Relaxed point defects in OBa (P63/mmc)

Each is one defect in a periodic cell, named by the atoms that it adds and removes. Nearby atoms may have rearranged, and its site needn't be the most stable one. Unless it was free, the lattice is the bulk crystal's, which may come from another functional.

One O vacancy (Ba24O23, charge +2), loosely relaxed in r2SCAN:
47
Lattice="7.5737 0 -6.6161 -3.7869 6.559 -6.6161 3.7869 6.559 6.6161" pbc="T T T"
O 3.788 6.557 -10.242
Ba 5.691 7.636 -8.252
Ba 1.906 7.67 -8.25
Ba 3.772 4.379 -8.248
O 3.791 6.565 -6.705
O 1.898 3.283 -6.617
O 5.684 3.253 -6.63
O -0.02 6.573 -6.63
O 5.707 9.852 -6.63
Ba 3.825 2.184 -5.017
Ba 1.921 5.451 -4.951
Ba 5.683 5.488 -4.952
Ba -0.015 8.72 -5.018
Ba 3.769 8.739 -4.952
Ba 7.563 8.776 -5.021
Ba 5.579 11.964 -4.854
Ba 7.577 2.301 -4.848
Ba -1.787 5.407 -4.85
O 3.79 0.001 -3.308
O 1.951 3.251 -3.315
O 5.738 3.313 -3.301
O 0.007 6.498 -3.303
O 3.791 6.561 -3.31
O 7.571 6.624 -3.315
O 1.841 9.806 -3.315
O 5.63 9.869 -3.302
Ba 1.996 1.153 -1.766
Ba 9.371 7.708 -1.766
Ba -0.002 10.816 -1.77
Ba 3.808 4.386 -1.666
Ba 1.894 7.629 -1.665
Ba 5.655 7.669 -1.663
Ba 0.015 4.345 -1.603
Ba 7.598 4.402 -1.599
Ba 3.754 10.934 -1.601
O 1.872 3.268 0.013
O 5.684 3.281 -0.002
O 7.598 6.548 0.012
O 0.004 6.558 0
O 1.895 9.865 0.012
O 3.789 6.556 0.087
Ba 1.895 5.485 1.634
Ba 5.672 5.45 1.632
Ba 3.811 8.739 1.629
O 1.895 3.279 3.306
O 1.895 9.837 3.306
O 3.792 6.561 3.626

One O vacancy (Ba24O23, charge +1, atomic moments summing to 0.3 μB), loosely relaxed in r2SCAN:
47
Lattice="7.5737 0 -6.6161 -3.7869 6.559 -6.6161 3.7869 6.559 6.6161" pbc="T T T"
O 3.789 6.559 -10.038
O 0.003 6.558 -9.926
Ba 3.776 4.373 -8.255
Ba 5.689 7.644 -8.256
Ba 1.898 7.666 -8.254
O 3.788 6.56 -6.657
O 1.896 3.281 -6.616
O 5.684 3.278 -6.621
O 0 6.559 -6.622
O 1.898 9.84 -6.616
O 5.684 9.839 -6.622
Ba 3.815 2.187 -5.001
Ba 1.915 5.456 -4.953
Ba 5.683 5.485 -4.955
Ba -0.008 8.724 -5.002
Ba 3.775 8.736 -4.953
Ba 7.567 8.765 -5.002
Ba 7.583 2.244 -4.887
Ba -1.842 5.432 -4.887
Ba 5.629 12 -4.891
O -1.889 3.281 -3.311
O 1.922 3.257 -3.309
O 5.721 3.294 -3.31
O -0.004 6.524 -3.311
O 3.79 6.56 -3.306
O 7.583 6.592 -3.309
O 1.86 9.828 -3.309
O 5.654 9.864 -3.311
Ba 1.957 1.123 -1.728
Ba 3.804 4.375 -1.664
Ba 1.889 7.639 -1.663
Ba 5.672 7.669 -1.665
Ba 9.415 7.692 -1.733
Ba -0.005 10.868 -1.732
Ba 0.012 4.353 -1.616
Ba 7.588 4.396 -1.616
Ba 3.764 10.932 -1.616
O 1.892 3.281 0.006
O 0.003 6.559 0
O 3.792 6.56 0.032
O 7.579 6.558 0.006
O 1.896 9.842 0.005
Ba 1.898 5.48 1.637
Ba 5.674 5.458 1.636
Ba 3.803 8.739 1.637
O 1.895 3.281 3.306
O 3.791 6.561 3.427

One interstitial O atom (Ba24O25, charge -1, atomic moments summing to 0.9 μB), loosely relaxed in r2SCAN:
49
Lattice="7.5737 0 -6.6161 -3.7869 6.559 -6.6161 3.7869 6.559 6.6161" pbc="T T T"
O 3.746 6.499 -9.89
Ba 3.768 4.37 -8.252
Ba 1.934 7.655 -8.269
Ba 5.683 7.658 -8.332
O 0.362 6.367 -6.711
O 5.622 3.291 -6.617
O 3.88 6.593 -6.608
O 7.526 6.609 -6.622
O 5.653 9.828 -6.633
O 7.453 13.028 -6.622
O -2.038 7.552 -5.844
Ba 1.961 5.445 -4.954
Ba 5.683 5.485 -4.96
Ba -0.028 8.73 -5.023
Ba 7.545 8.743 -4.98
Ba 3.774 8.75 -4.972
Ba 3.783 2.171 -4.94
Ba 7.493 2.284 -4.921
Ba -1.85 5.331 -4.909
Ba 5.67 11.999 -4.921
O 1.881 3.263 -3.313
O 5.587 3.33 -3.267
O 9.457 3.356 -3.306
O 0.054 6.529 -3.312
O 3.82 6.624 -3.301
O 7.548 6.571 -3.301
O 1.849 9.822 -3.298
O 5.669 9.828 -3.313
O 3.794 13.085 -3.328
O 9.411 9.699 -3.246
Ba 1.942 1.106 -1.699
Ba 1.892 7.644 -1.661
Ba 9.444 7.634 -1.651
Ba -0.002 10.901 -1.676
Ba -0.019 4.395 -1.639
Ba 3.789 4.437 -1.646
Ba 7.556 4.391 -1.648
Ba 5.692 7.661 -1.644
Ba 3.807 10.894 -1.638
O 1.888 3.679 -0.073
O 5.697 3.308 -0.001
O 7.565 6.536 0.011
O 3.842 6.632 0.03
O 1.886 9.775 -0.01
O 5.711 9.792 0.012
Ba 1.901 5.541 1.657
Ba 5.676 5.452 1.661
Ba 3.797 8.742 1.675
O 3.835 6.568 3.349

One interstitial Ba atom (Ba25O24, charge +2), loosely relaxed in r2SCAN:
49
Lattice="7.5737 0 -6.6161 -3.7869 6.559 -6.6161 3.7869 6.559 6.6161" pbc="T T T"
O 3.901 6.594 -10.101
Ba 5.677 7.648 -8.331
Ba 3.74 4.381 -8.206
Ba 1.87 7.717 -8.149
O 0.079 6.618 -6.718
O 3.762 6.608 -6.663
O 5.732 9.834 -6.665
O 5.578 3.318 -6.549
O 1.981 9.904 -6.549
Ba -1.893 7.652 -5.683
Ba 3.683 2.234 -5.073
Ba 5.575 5.555 -4.975
Ba 7.55 8.604 -4.97
Ba 3.921 8.793 -4.97
Ba 1.846 5.514 -4.942
Ba 5.747 12.04 -4.948
Ba 7.059 2.46 -4.588
Ba -1.867 4.88 -4.582
Ba 0.495 9.056 -4.589
O -0.089 6.64 -3.483
O 3.895 0.088 -3.4
O 1.761 3.327 -3.402
O 7.548 6.452 -3.345
O 3.708 6.629 -3.346
O 5.787 9.874 -3.345
O 5.449 3.462 -3.158
O 9.425 9.541 -3.157
O 2.166 9.948 -3.158
Ba 1.892 1.094 -2.182
Ba 5.675 7.656 -1.734
Ba 3.684 4.414 -1.626
Ba 7.602 4.415 -1.588
Ba 9.479 7.538 -1.622
Ba 1.918 7.608 -1.589
Ba 3.871 10.995 -1.623
Ba -0.046 4.325 -1.532
Ba 0.059 10.924 -1.532
O 1.801 3.315 -0.105
O 0.014 13.023 -0.102
O -0.026 6.516 -0.05
O 3.824 6.56 -0.047
O 7.548 6.589 -0.046
O 5.669 9.807 -0.047
O 1.903 9.729 0.069
Ba 5.777 5.529 1.543
Ba 3.797 8.63 1.536
Ba 1.875 5.399 1.675
O 1.867 3.161 3.133
O 3.811 6.423 3.213

O in place of one Ba atom (Ba23O25, charge -2), loosely relaxed in r2SCAN:
48
Lattice="7.5737 0 -6.6161 -3.7869 6.559 -6.6161 3.7869 6.559 6.6161" pbc="T T T"
O 5.696 3.244 -9.884
O 0 6.578 -9.872
O 3.786 6.41 -9.837
Ba 3.665 4.388 -8.334
Ba 5.661 7.633 -8.345
Ba 1.933 7.69 -8.324
O 5.326 3.437 -6.776
O 1.863 3.273 -6.58
O 0.024 6.553 -6.6
O 3.789 6.551 -6.587
O 5.72 9.788 -6.573
O 1.96 9.851 -6.567
O 6.539 2.785 -6.2
Ba 1.921 5.466 -4.953
Ba -0.025 8.733 -4.951
Ba 3.819 8.729 -4.976
Ba 7.609 8.705 -4.951
Ba 5.777 12.094 -5.001
Ba 3.877 2.171 -4.859
Ba 5.75 5.375 -4.93
Ba -1.916 5.494 -4.909
O 1.906 3.294 -3.293
O 0.03 6.529 -3.266
O 7.576 6.524 -3.28
O 3.83 6.596 -3.301
O 1.981 9.816 -3.291
O 5.667 9.816 -3.309
O 5.524 3.367 -3.17
O -1.723 9.886 -3.19
Ba 7.615 4.308 -1.722
Ba 3.83 4.443 -1.618
Ba 1.937 7.635 -1.633
Ba 9.554 7.609 -1.553
Ba 5.716 7.654 -1.61
Ba 0.083 10.841 -1.637
Ba 3.795 10.923 -1.628
Ba 1.868 1.127 -1.48
Ba 0.042 4.307 -1.546
O 2.167 3.345 -0.059
O 0.079 12.833 -0.079
O 0.02 6.529 0.007
O 7.616 6.537 0.008
O 3.845 6.599 0.038
O 1.966 9.76 0.049
Ba 1.879 5.333 1.698
Ba 5.726 5.465 1.69
Ba 3.817 8.719 1.724
O 3.788 6.522 3.313

O in place of one Ba atom (Ba23O25, charge -4), loosely relaxed in r2SCAN:
48
Lattice="7.5737 0 -6.6161 -3.7869 6.559 -6.6161 3.7869 6.559 6.6161" pbc="T T T"
O 3.763 6.396 -9.875
Ba 3.663 4.344 -8.316
Ba 1.878 7.618 -8.331
Ba 5.688 7.592 -8.343
O 5.257 3.229 -6.771
O 0.014 6.459 -6.626
O 3.701 6.568 -6.641
O 1.927 9.812 -6.621
O 5.764 9.778 -6.595
Ba 3.806 8.754 -5.078
Ba 5.715 12.057 -5.054
O 7.582 4.052 -4.967
Ba 5.602 5.367 -4.988
Ba -0.001 8.694 -4.988
Ba 7.582 8.694 -4.962
Ba 3.779 2.137 -4.95
Ba 1.849 5.419 -4.886
Ba -1.926 5.5 -4.874
O 1.839 3.255 -3.297
O 0.01 6.532 -3.323
O 3.729 6.638 -3.314
O 1.994 9.812 -3.327
O 5.635 9.779 -3.333
O 9.403 9.794 -3.32
O 3.771 13.024 -3.286
O 5.299 3.191 -3.171
O 7.601 6.629 -3.231
O -1.469 9.758 -3.15
Ba 7.59 4.098 -2.338
Ba 3.792 4.445 -1.661
Ba 1.887 7.638 -1.678
Ba 5.701 7.636 -1.65
Ba 3.786 10.872 -1.659
Ba 1.904 1.058 -1.584
Ba 9.457 7.609 -1.577
Ba 0.12 10.901 -1.613
Ba -0.016 4.115 -1.025
O 2.274 3.201 -0.153
O -0.003 6.64 -0.075
O 0.013 12.948 -0.062
O 3.86 6.639 -0.015
O 7.572 6.556 0.032
O 1.941 9.785 0.025
O 5.578 9.815 0.022
Ba 5.73 5.418 1.584
Ba 1.98 5.386 1.654
Ba 3.768 8.743 1.766
O 3.879 6.561 3.327

O in place of one Ba atom (Ba23O25, charge -1, atomic moments summing to 0.9 μB), loosely relaxed in r2SCAN:
48
Lattice="7.5737 0 -6.6161 -3.7869 6.559 -6.6161 3.7869 6.559 6.6161" pbc="T T T"
O 3.783 6.398 -9.839
Ba 3.67 4.38 -8.333
Ba 5.668 7.625 -8.334
Ba 1.928 7.664 -8.308
O 5.349 3.442 -6.763
O 3.796 6.549 -6.584
O 0.032 6.558 -6.603
O 1.957 9.84 -6.586
O 5.701 9.797 -6.594
O 6.545 2.806 -6.165
Ba 1.924 5.454 -4.959
Ba 3.824 8.724 -4.973
Ba 7.601 8.724 -4.951
Ba 5.764 12.088 -4.985
Ba 3.861 2.162 -4.874
Ba 5.759 5.399 -4.927
Ba -1.902 5.492 -4.904
Ba -0.003 8.726 -4.938
O 3.773 0.022 -3.261
O -1.865 3.243 -3.261
O 1.911 3.275 -3.284
O 0.041 6.526 -3.269
O 3.836 6.579 -3.286
O 7.598 6.551 -3.274
O 1.966 9.801 -3.296
O 5.66 9.815 -3.312
O 5.523 3.376 -3.171
O -1.711 9.885 -3.206
Ba 7.625 4.334 -1.702
Ba 0.035 4.329 -1.572
Ba 3.834 4.424 -1.623
Ba 1.923 7.627 -1.63
Ba 5.715 7.64 -1.61
Ba 9.559 7.612 -1.552
Ba 0.073 10.841 -1.64
Ba 3.791 10.929 -1.629
Ba 1.876 1.108 -1.513
O 2.157 3.379 -0.066
O 0.083 12.826 -0.082
O 0.006 6.543 0.01
O 7.612 6.54 0.012
O 3.82 6.569 0.043
O 1.957 9.773 0.043
O 5.646 9.821 0.034
Ba 1.878 5.368 1.704
Ba 5.716 5.452 1.683
Ba 3.816 8.722 1.713
O 3.799 6.531 3.322

O in place of one Ba atom (Ba23O25, charge -3, atomic moments summing to 0.8 μB), relaxed in r2SCAN:
48
Lattice="7.5737 0 -6.6161 -3.7869 6.559 -6.6161 3.7869 6.559 6.6161" pbc="T T T"
O 3.77 6.386 -9.85
Ba 1.896 7.638 -8.357
Ba 5.674 7.615 -8.361
Ba 3.671 4.34 -8.303
O 5.314 3.294 -6.753
O 0.015 6.498 -6.627
O 3.737 6.557 -6.62
O 1.955 9.826 -6.647
O 5.731 9.79 -6.621
Ba 3.809 8.738 -5.054
O 7.573 3.675 -4.96
Ba 5.651 5.379 -4.993
Ba -0.013 8.724 -4.984
Ba 7.579 8.701 -4.965
Ba 5.73 12.052 -5.037
Ba 3.812 2.169 -4.946
Ba 1.862 5.427 -4.913
Ba -1.94 5.495 -4.892
O 1.843 3.257 -3.287
O 0.002 6.521 -3.302
O 3.758 6.614 -3.319
O 7.596 6.578 -3.276
O 1.989 9.803 -3.335
O 5.648 9.769 -3.335
O 9.424 9.795 -3.305
O 3.771 13.06 -3.3
O 5.373 3.295 -3.204
O -1.519 9.837 -3.175
Ba 7.603 4.184 -2.075
Ba 3.786 4.437 -1.658
Ba 1.884 7.628 -1.667
Ba 3.789 10.89 -1.656
Ba 1.889 1.076 -1.571
Ba 5.689 7.627 -1.645
Ba 9.472 7.614 -1.573
Ba 0.118 10.896 -1.627
Ba -0.028 4.18 -1.238
O 2.211 3.277 -0.111
O 0.009 12.94 -0.083
O 7.575 6.524 -0.011
O -0.017 6.574 -0.036
O 3.808 6.61 0.005
O 1.935 9.775 0.024
O 5.595 9.798 0.02
Ba 5.718 5.429 1.601
Ba 1.926 5.366 1.682
Ba 3.771 8.736 1.741
O 3.823 6.554 3.303

Ba in place of one O atom (Ba25O23, charge +2, atomic moments summing to 1.1 μB), loosely relaxed in r2SCAN:
48
Lattice="7.5737 0 -6.6161 -3.7869 6.559 -6.6161 3.7869 6.559 6.6161" pbc="T T T"
O 3.781 6.541 -10.341
O 5.676 9.821 -9.921
Ba 3.748 4.371 -8.26
Ba 5.69 7.593 -8.255
Ba 1.924 7.677 -8.266
O 3.783 6.549 -6.739
O 5.634 3.288 -6.635
O 0.057 6.579 -6.642
O 1.897 9.826 -6.61
O 5.68 9.768 -6.641
Ba 7.562 13.089 -6.61
Ba 3.839 2.174 -5.052
Ba -0.023 8.682 -5.06
Ba 7.547 8.784 -5.056
Ba 1.953 5.455 -4.957
Ba 5.646 5.508 -4.958
Ba 3.764 8.676 -4.953
Ba 7.542 2.48 -4.727
Ba -1.6 5.333 -4.723
Ba 5.429 11.825 -4.728
O 1.948 3.326 -3.36
O 7.492 6.567 -3.363
O 1.921 9.751 -3.359
O 5.66 3.345 -3.252
O 3.788 6.544 -3.302
O 3.785 13.106 -3.303
O 0.085 6.53 -3.239
O 5.628 9.769 -3.244
Ba 2.142 1.269 -1.877
Ba 9.179 7.761 -1.875
Ba 0.031 10.604 -1.89
Ba 3.816 4.413 -1.652
Ba 0.025 4.313 -1.551
Ba 7.599 4.411 -1.55
Ba 1.931 7.592 -1.65
Ba 5.62 7.642 -1.649
Ba 3.732 10.92 -1.551
O 1.896 3.333 0.032
O 0.002 6.548 0.006
O 7.517 6.515 0.037
O 1.939 9.812 0.031
O 5.679 9.828 0.005
O 3.786 6.544 0.13
Ba 5.645 5.423 1.657
Ba 1.886 5.502 1.655
Ba 3.832 8.721 1.65
O 1.897 9.822 3.313
O 3.789 6.544 3.738

Ba in place of one O atom (Ba25O23, charge +4), loosely relaxed in r2SCAN:
48
Lattice="7.5737 0 -6.6161 -3.7869 6.559 -6.6161 3.7869 6.559 6.6161" pbc="T T T"
O 3.718 6.34 -10.628
Ba 1.895 7.744 -8.272
Ba 3.758 4.348 -8.243
Ba 5.724 7.685 -8.107
O 3.77 6.552 -6.783
O 5.643 3.321 -6.659
O 5.935 10.063 -6.707
O 1.84 3.337 -6.603
O -0.117 6.61 -6.571
Ba 7.526 12.032 -6.567
Ba -0.016 8.704 -5.243
Ba 3.786 2.238 -5.006
Ba 1.987 5.526 -4.963
Ba 3.855 8.678 -4.964
Ba 7.48 2.259 -4.907
Ba 5.696 5.476 -4.922
Ba 7.615 8.79 -4.931
Ba -1.463 5.47 -4.467
Ba 5.187 11.855 -4.484
O 2.247 9.872 -3.465
O 9.253 3.12 -3.403
O 1.842 3.35 -3.355
O 5.688 3.301 -3.323
O 3.813 6.55 -3.293
O 7.543 6.587 -3.288
O 5.727 9.681 -3.265
O 3.671 0.185 -3.198
O 0.16 6.842 -3.171
Ba 0.068 10.313 -2.399
Ba 1.925 1.248 -1.801
Ba 3.789 4.392 -1.715
Ba 7.625 4.412 -1.653
Ba 5.667 7.655 -1.656
Ba 9.268 7.75 -1.748
Ba 2.018 7.658 -1.609
Ba 0.04 4.394 -1.508
Ba 3.705 11.003 -1.493
O 5.693 3.307 -0.06
O 1.837 3.311 -0.005
O 0.036 6.612 0.049
O 1.729 10.199 -0.023
O 7.666 6.518 0.104
O 3.731 6.562 0.183
Ba 5.669 5.473 1.515
Ba 1.813 5.469 1.646
Ba 3.822 8.806 1.626
O 1.989 9.782 3.305
O 3.709 6.297 4.103

Ba in place of one O atom (Ba25O23, charge -2), loosely relaxed in r2SCAN:
48
Lattice="7.5737 0 -6.6161 -3.7869 6.559 -6.6161 3.7869 6.559 6.6161" pbc="T T T"
O 3.789 6.538 -9.953
O 5.681 9.828 -9.919
Ba 3.735 4.406 -8.308
Ba 5.664 7.577 -8.303
Ba 1.965 7.658 -8.312
O 5.594 3.43 -6.633
O 7.573 6.547 -6.613
O 0.17 6.555 -6.629
O 3.788 6.554 -6.634
O 5.587 9.678 -6.625
O 1.895 9.823 -6.61
Ba 3.855 2.176 -5.053
Ba -0.02 8.686 -5.06
Ba 1.952 5.427 -4.966
Ba 5.666 5.513 -4.973
Ba 7.546 8.779 -5.042
Ba 3.741 8.678 -4.948
Ba 7.566 2.432 -4.831
Ba -1.662 5.348 -4.829
Ba 5.462 11.868 -4.824
O 1.994 3.297 -3.343
O 5.693 3.351 -3.274
O 0.076 6.482 -3.265
O 3.785 6.542 -3.304
O 7.497 6.61 -3.34
O 1.877 9.747 -3.33
O 5.582 9.8 -3.264
O 9.467 9.829 -3.302
O 3.786 13.104 -3.303
Ba 2.116 1.23 -1.783
Ba 9.238 7.745 -1.784
Ba 0.005 10.666 -1.77
Ba 0.032 4.31 -1.562
Ba 3.835 4.412 -1.65
Ba 1.91 7.582 -1.633
Ba 5.617 7.664 -1.647
Ba 3.722 10.916 -1.551
Ba 7.594 4.405 -1.548
O 1.987 3.416 0.024
O 3.786 6.541 0.028
O 7.404 6.541 0.02
O 1.979 9.664 0.025
O 5.681 9.822 0.005
Ba 0.002 13.093 0.005
Ba 5.61 5.435 1.701
Ba 1.907 5.524 1.696
Ba 3.835 8.689 1.705
O 3.789 6.554 3.344

Ba in place of one O atom (Ba25O23, charge +3, atomic moments summing to 0.4 μB), relaxed in r2SCAN:
48
Lattice="7.5737 0 -6.6161 -3.7869 6.559 -6.6161 3.7869 6.559 6.6161" pbc="T T T"
O 3.724 6.34 -10.634
O 5.499 9.655 -10.006
Ba 1.862 7.736 -8.277
Ba 3.749 4.369 -8.246
Ba 5.708 7.672 -8.112
O 3.742 6.578 -6.785
O 5.872 10.033 -6.696
O 1.847 3.338 -6.602
O 5.586 3.394 -6.638
O -0.112 6.613 -6.576
Ba 7.566 12.041 -6.573
Ba -0.029 8.702 -5.227
Ba 3.782 2.236 -5.003
Ba 1.986 5.518 -4.954
Ba 3.846 8.691 -4.979
Ba 7.481 2.295 -4.921
Ba 5.694 5.486 -4.911
Ba 7.614 8.793 -4.931
Ba -1.47 5.465 -4.473
Ba 5.209 11.872 -4.536
O 2.216 9.822 -3.455
O 1.834 3.359 -3.351
O -1.8 3.234 -3.288
O 5.641 3.292 -3.305
O 3.818 6.558 -3.307
O 7.562 6.559 -3.29
O 5.713 9.7 -3.27
O 3.64 0.115 -3.216
O 0.164 6.79 -3.164
Ba 0.062 10.292 -2.373
Ba 1.889 1.262 -1.785
Ba 3.796 4.417 -1.692
Ba 5.69 7.659 -1.654
Ba 9.338 7.761 -1.71
Ba 7.62 4.416 -1.632
Ba 2.023 7.644 -1.606
Ba 0.046 4.388 -1.475
Ba 3.705 10.998 -1.512
O 5.686 3.285 -0.051
O 1.9 3.389 0.006
O 0.029 6.642 0.047
O 1.811 10.144 0.012
O 7.643 6.539 0.088
O 3.764 6.59 0.149
Ba 5.647 5.472 1.576
Ba 3.812 8.808 1.619
Ba 1.856 5.494 1.695
O 3.737 6.224 3.858

Ba in place of one O atom (Ba25O23, charge +1, atomic moments summing to 0.5 μB), loosely relaxed in r2SCAN:
48
Lattice="7.5737 0 -6.6161 -3.7869 6.559 -6.6161 3.7869 6.559 6.6161" pbc="T T T"
O 3.785 6.601 -10.275
O 5.678 9.826 -9.92
Ba 3.737 4.391 -8.29
Ba 5.681 7.588 -8.294
Ba 1.941 7.675 -8.298
O 3.792 6.55 -6.729
O 5.588 3.347 -6.637
O 7.572 6.548 -6.611
O 0.152 6.564 -6.634
O 5.63 9.731 -6.641
O 1.892 9.825 -6.611
Ba -0.016 8.671 -5.054
Ba 7.549 8.784 -5.054
Ba 3.838 2.173 -5.047
Ba 1.964 5.445 -4.963
Ba 5.65 5.515 -4.96
Ba 3.751 8.673 -4.965
Ba 7.55 2.491 -4.769
Ba -1.612 5.322 -4.782
Ba 5.424 11.83 -4.784
O 1.959 3.307 -3.35
O 7.505 6.592 -3.362
O 5.675 3.361 -3.259
O 3.788 6.546 -3.303
O 1.901 9.73 -3.349
O 5.618 9.784 -3.256
O 3.784 13.107 -3.303
O 0.07 6.497 -3.243
Ba 2.142 1.263 -1.819
Ba 9.187 7.777 -1.825
Ba 0.025 10.6 -1.843
Ba 3.823 4.422 -1.64
Ba 7.59 4.419 -1.551
Ba 1.923 7.576 -1.646
Ba 5.61 7.648 -1.642
Ba 3.734 10.923 -1.56
Ba 0.03 4.308 -1.548
O 1.947 3.364 0.036
O 7.423 6.531 0.026
O 1.987 9.748 0.03
O 5.678 9.827 0.005
Ba 0.013 13.1 0.003
O 3.78 6.547 0.122
Ba 5.631 5.42 1.689
Ba 1.894 5.508 1.69
Ba 3.836 8.702 1.683
O 1.895 9.828 3.312
O 3.786 6.488 3.669

One Ba vacancy (Ba47O48, charge -2), relaxed in r2SCAN:
95
Lattice="11.3606 6.559 0 0 13.118 0 0 0 13.2321" pbc="T T T"
Ba 3.703 2.218 1.655
Ba 1.882 5.371 1.654
Ba 5.695 5.471 1.655
Ba 9.54 5.516 1.655
Ba 0 8.723 1.655
Ba 3.786 8.742 1.657
Ba 7.657 8.778 1.654
Ba 9.478 11.93 1.656
Ba 5.664 12.03 1.655
Ba 1.82 12.075 1.654
Ba 7.573 15.301 1.652
O 0.001 6.539 3.312
O 3.812 6.573 3.312
O 7.585 6.564 3.311
O 1.894 9.803 3.312
O 5.651 9.849 3.312
O 3.773 13.12 3.312
O 7.546 13.135 3.313
O 5.711 16.408 3.313
O 9.463 16.359 3.313
O 2.076 3.383 3.428
O 9.281 9.939 3.428
O 0.002 12.901 3.427
Ba 1.851 1.113 4.874
Ba -0.001 4.321 4.876
Ba 9.508 7.671 4.874
Ba 3.834 4.397 4.992
Ba 1.904 7.621 4.952
Ba 5.698 7.672 4.952
Ba -0.001 10.872 4.991
Ba 3.757 10.932 4.952
Ba 7.525 10.955 4.991
Ba 5.659 14.229 4.953
Ba 9.458 14.178 4.953
Ba 7.602 17.493 4.952
O 1.894 3.277 6.64
O 0.001 6.538 6.609
O 3.8 6.576 6.632
O 7.587 6.565 6.608
O 1.903 9.812 6.631
O 5.654 9.836 6.631
O 9.464 9.835 6.64
O 0 13.112 6.639
O 3.771 13.121 6.608
O 7.559 13.135 6.631
O 5.706 16.395 6.631
O 9.455 16.37 6.631
Ba 0 2.182 8.271
Ba 3.768 2.179 8.27
Ba 1.881 5.447 8.272
Ba 5.697 5.472 8.271
Ba 9.473 5.479 8.269
Ba -0.001 8.721 8.271
Ba 3.786 8.741 8.271
Ba 7.591 8.738 8.272
Ba 1.886 12.038 8.271
Ba 5.662 12.031 8.271
Ba 9.479 12.006 8.27
Ba 7.573 15.3 8.271
O 1.895 3.276 9.903
O 3.8 6.576 9.911
O 7.589 6.562 9.932
O 1.904 9.812 9.91
O 5.653 9.836 9.911
O 9.465 9.836 9.903
O 3.772 13.124 9.932
O 7.559 13.134 9.911
O 11.359 13.096 9.933
O 5.705 16.395 9.911
O 9.456 16.371 9.91
O 11.359 19.671 9.903
Ba 11.359 17.431 11.55
Ba 3.834 4.396 11.551
Ba 1.902 7.62 11.589
Ba 5.7 7.67 11.588
Ba 3.756 10.934 11.588
Ba 7.525 10.955 11.551
Ba 5.661 14.231 11.589
Ba 9.455 14.179 11.589
Ba 7.603 17.49 11.589
Ba 1.851 1.112 11.667
Ba 0 4.321 11.668
Ba 9.508 7.672 11.667
O 2.078 3.38 13.115
O 9.283 9.942 13.115
O 11.358 19.46 13.115
O 3.814 6.576 13.229
O 7.588 6.561 13.229
O 1.896 9.799 13.228
O 5.647 9.848 13.228
O 3.773 13.123 13.229
O 7.547 13.132 13.229
O 11.359 13.099 13.23
O 5.708 16.408 13.23
O 9.465 16.361 13.229
